Relaxed surfaces of IrCoBi2Se2 (P212121)

Miller indices refer to the conventional cell with roughly a = 6.2 Å, b = 6.3 Å, c = 12.4 Å. A slab's termination, or an adsorbate's site, needn't be the most stable one. Unless it was free, the lattice is the bulk crystal's, which may come from another functional.

A (001) slab (8 Bi, 4 Co, 4 Ir and 8 Se atoms), relaxed in RPBE:
24
Lattice="6.3228 0 0 0 6.4738 0 0 0 25.5774" pbc="T T F"
Se 5.358 2.206 7.316
Se 3.974 5.52 7.323
Co 3.393 1.19 8.119
Ir 6.094 4.448 8.116
Bi 0.842 0.444 8.636
Bi 2.345 3.621 8.708
Bi 3.972 0.225 10.461
Bi 5.481 3.528 10.556
Ir 0.134 1.095 11.262
Co 3.054 4.331 11.304
Se 2.398 2.088 11.918
Se 0.888 5.254 11.989
Se 4.05 4.457 13.588
Se 5.56 1.149 13.66
Ir 3.295 2.142 14.316
Co 6.215 5.38 14.273
Bi 2.32 6.183 15.021
Bi 0.81 3.012 15.116
Bi 4.004 2.793 16.942
Bi 5.507 6.089 16.869
Co 0.232 2.047 17.459
Ir 2.933 5.263 17.462
Se 2.197 1.031 18.262
Se 0.813 4.191 18.255

A (001) slab with H added as an adsorbate (8 Bi, 4 Co, 1 H, 4 Ir and 8 Se atoms), relaxed in RPBE with the first 16 atoms held:
25
Lattice="6.3228 0 0 0 6.4738 0 0 0 25.5774" pbc="T T F"
Se 5.358 2.206 6.066
Se 3.974 5.52 6.073
Co 3.393 1.19 6.869
Ir 6.094 4.448 6.866
Bi 0.842 0.444 7.386
Bi 2.345 3.621 7.458
Bi 3.972 0.225 9.211
Bi 5.481 3.528 9.306
Ir 0.134 1.095 10.012
Co 3.054 4.331 10.054
Se 2.398 2.088 10.668
Se 0.888 5.254 10.739
Se 4.05 4.457 12.338
Se 5.56 1.149 12.41
Co 6.215 5.38 13.023
Ir 3.295 2.142 13.066
Bi 2.352 6.173 13.825
Bi 0.819 3.011 13.857
Bi 4.031 2.723 15.718
Bi 5.568 6.036 15.677
Co 0.305 2.007 16.205
Ir 3.027 5.179 16.366
Se 0.865 4.124 17.035
Se 2.256 0.994 17.098
H 3.678 4.924 17.808

A (001) slab with H added as an adsorbate (8 Bi, 4 Co, 1 H, 4 Ir and 8 Se atoms), relaxed in RPBE with the first 16 atoms held:
25
Lattice="6.3228 0 0 0 6.4738 0 0 0 25.5774" pbc="T T F"
Se 5.358 2.206 6.066
Se 3.974 5.52 6.073
Co 3.393 1.19 6.869
Ir 6.094 4.448 6.866
Bi 0.842 0.444 7.386
Bi 2.345 3.621 7.458
Bi 3.972 0.225 9.211
Bi 5.481 3.528 9.306
Ir 0.134 1.095 10.012
Co 3.054 4.331 10.054
Se 2.398 2.088 10.668
Se 0.888 5.254 10.739
Se 4.05 4.457 12.338
Se 5.56 1.149 12.41
Co 6.215 5.38 13.023
Ir 3.295 2.142 13.066
Bi 2.313 6.184 13.778
Bi 0.794 3.011 13.896
Bi 3.974 2.771 15.725
Bi 5.51 6.055 15.669
Ir 2.896 5.258 16.224
Co 0.18 1.985 16.32
Se 2.187 1.009 17.061
Se 0.794 4.178 17.091
H 5.702 1.69 17.548

A (001) slab with H added as an adsorbate (8 Bi, 4 Co, 1 H, 4 Ir and 8 Se atoms, net moment 0.8 μB), relaxed in RPBE with the first 16 atoms held:
25
Lattice="6.3228 0 0 0 6.4738 0 0 0 25.5774" pbc="T T F"
Se 5.358 2.206 6.066
Se 3.974 5.52 6.073
Co 3.393 1.19 6.869
Ir 6.094 4.448 6.866
Bi 0.842 0.444 7.386
Bi 2.345 3.621 7.458
Bi 3.972 0.225 9.211
Bi 5.481 3.528 9.306
Ir 0.134 1.095 10.012
Co 3.054 4.331 10.054
Se 2.398 2.088 10.668
Se 0.888 5.254 10.739
Se 4.05 4.457 12.338
Se 5.56 1.149 12.41
Co 6.215 5.38 13.023
Ir 3.295 2.142 13.066
Bi 2.319 6.186 13.811
Bi 0.782 2.989 13.89
H 5.76 5.425 14.497
Bi 3.914 2.925 15.706
Ir 2.8 5.368 16.349
Bi 5.307 6.321 16.317
Co 0.132 2.187 16.356
Se 2.141 1.186 17.121
Se 0.741 4.289 17.171

A (001) slab with H added as an adsorbate (8 Bi, 4 Co, 1 H, 4 Ir and 8 Se atoms, net moment 0.9 μB), relaxed in RPBE with the first 16 atoms held:
25
Lattice="6.3228 0 0 0 6.4738 0 0 0 25.5774" pbc="T T F"
Se 5.358 2.206 6.066
Se 3.974 5.52 6.073
Co 3.393 1.19 6.869
Ir 6.094 4.448 6.866
Bi 0.842 0.444 7.386
Bi 2.345 3.621 7.458
Bi 3.972 0.225 9.211
Bi 5.481 3.528 9.306
Ir 0.134 1.095 10.012
Co 3.054 4.331 10.054
Se 2.398 2.088 10.668
Se 0.888 5.254 10.739
Se 4.05 4.457 12.338
Se 5.56 1.149 12.41
Co 6.215 5.38 13.023
Ir 3.295 2.142 13.066
Bi 2.284 6.223 13.689
Bi 0.771 2.97 13.877
H 2.877 4.244 14.909
Bi 5.552 5.969 15.621
Bi 4.058 2.576 15.781
Ir 2.933 5.158 16.198
Co 0.26 1.947 16.282
Se 2.192 0.898 17.102
Se 0.8 4.102 17.087

A (001) slab with H added as an adsorbate (8 Bi, 4 Co, 1 H, 4 Ir and 8 Se atoms, net moment 1 μB), relaxed in RPBE with the first 16 atoms held:
25
Lattice="6.3228 0 0 0 6.4738 0 0 0 25.5774" pbc="T T F"
Se 5.358 2.206 6.066
Se 3.974 5.52 6.073
Co 3.393 1.19 6.869
Ir 6.094 4.448 6.866
Bi 0.842 0.444 7.386
Bi 2.345 3.621 7.458
Bi 3.972 0.225 9.211
Bi 5.481 3.528 9.306
Ir 0.134 1.095 10.012
Co 3.054 4.331 10.054
Se 2.398 2.088 10.668
Se 0.888 5.254 10.739
Se 4.05 4.457 12.338
Se 5.56 1.149 12.41
Co 6.215 5.38 13.023
Ir 3.295 2.142 13.066
Bi 0.822 3.04 13.811
Bi 2.343 6.165 13.782
H 0.523 1.168 15.02
Bi 3.963 2.721 15.717
Bi 5.46 5.944 15.668
Co 0.237 1.979 16.227
Ir 2.886 5.218 16.265
Se 2.209 0.972 17.123
Se 0.798 4.126 17.092
